Relaxed point defects in ScPd2Al (Fm-3m)

Each is one defect in a periodic cell, named by the atoms that it adds and removes. Nearby atoms may have rearranged, and its site needn't be the most stable one. Unless it was free, the lattice is the bulk crystal's, which may come from another functional.

One Pd vacancy (Al16Pd31Sc16), relaxed in r2SCAN:
63
Lattice="-6.3425 6.3425 -6.3425 6.3425 6.3425 -6.3425 6.3425 -6.3425 -6.3425" pbc="T T T"
Pd 4.787 4.787 -17.45
Al 3.171 3.171 -15.852
Sc 6.325 3.161 -15.838
Sc 3.161 6.325 -15.838
Al 6.276 6.276 -15.789
Pd 4.727 1.594 -14.241
Pd 1.594 4.727 -14.241
Pd 4.679 4.679 -14.193
Al 6.338 3.171 -12.685
Al 3.171 6.338 -12.685
Sc 6.325 6.325 -12.675
Sc 0.123 0.123 -12.562
Sc 3.048 3.048 -12.562
Pd 4.727 -1.556 -11.091
Pd 4.809 1.586 -11.099
Pd 7.928 1.586 -11.099
Pd 11.048 1.586 -11.099
Pd -1.556 4.727 -11.091
Pd 4.727 4.727 -11.108
Pd 1.586 4.809 -11.099
Pd 1.586 7.928 -11.099
Pd 1.586 11.048 -11.099
Sc 3.048 0.123 -9.637
Sc 0.123 3.048 -9.637
Al 3.171 -3.167 -9.514
Sc 6.325 -3.153 -9.524
Al 6.338 0 -9.514
Al -3.167 3.171 -9.514
Sc 6.352 3.189 -9.496
Sc -3.153 6.325 -9.524
Al 0 6.338 -9.514
Sc 3.189 6.352 -9.496
Al 3.238 3.238 -9.447
Pd 1.594 -1.556 -7.958
Pd 4.679 -1.508 -8.006
Pd -1.556 1.594 -7.958
Pd 4.727 1.577 -7.958
Pd -1.508 4.679 -8.006
Pd 1.577 4.727 -7.958
Pd 4.787 -4.765 -7.898
Pd 1.586 1.586 -7.876
Pd 7.928 1.586 -7.928
Pd -4.765 4.787 -7.898
Pd 4.834 4.834 -7.85
Pd 1.586 7.928 -7.928
Sc 3.161 -3.153 -6.36
Al 6.276 -3.104 -6.409
Sc 6.325 0.01 -6.36
Sc -3.153 3.161 -6.36
Al -3.104 6.276 -6.409
Sc 0.01 6.325 -6.36
Al 3.171 0 -6.347
Al 0 3.171 -6.347
Sc 3.189 3.189 -6.333
Al 6.342 3.176 -6.343
Al 3.176 6.342 -6.343
Pd 1.586 -1.586 -4.757
Pd -1.586 1.586 -4.757
Pd 1.586 1.586 -4.757
Pd 4.757 1.586 -4.757
Pd 1.586 4.757 -4.757
Al 0 0 -3.167
Pd 1.586 1.586 -1.637
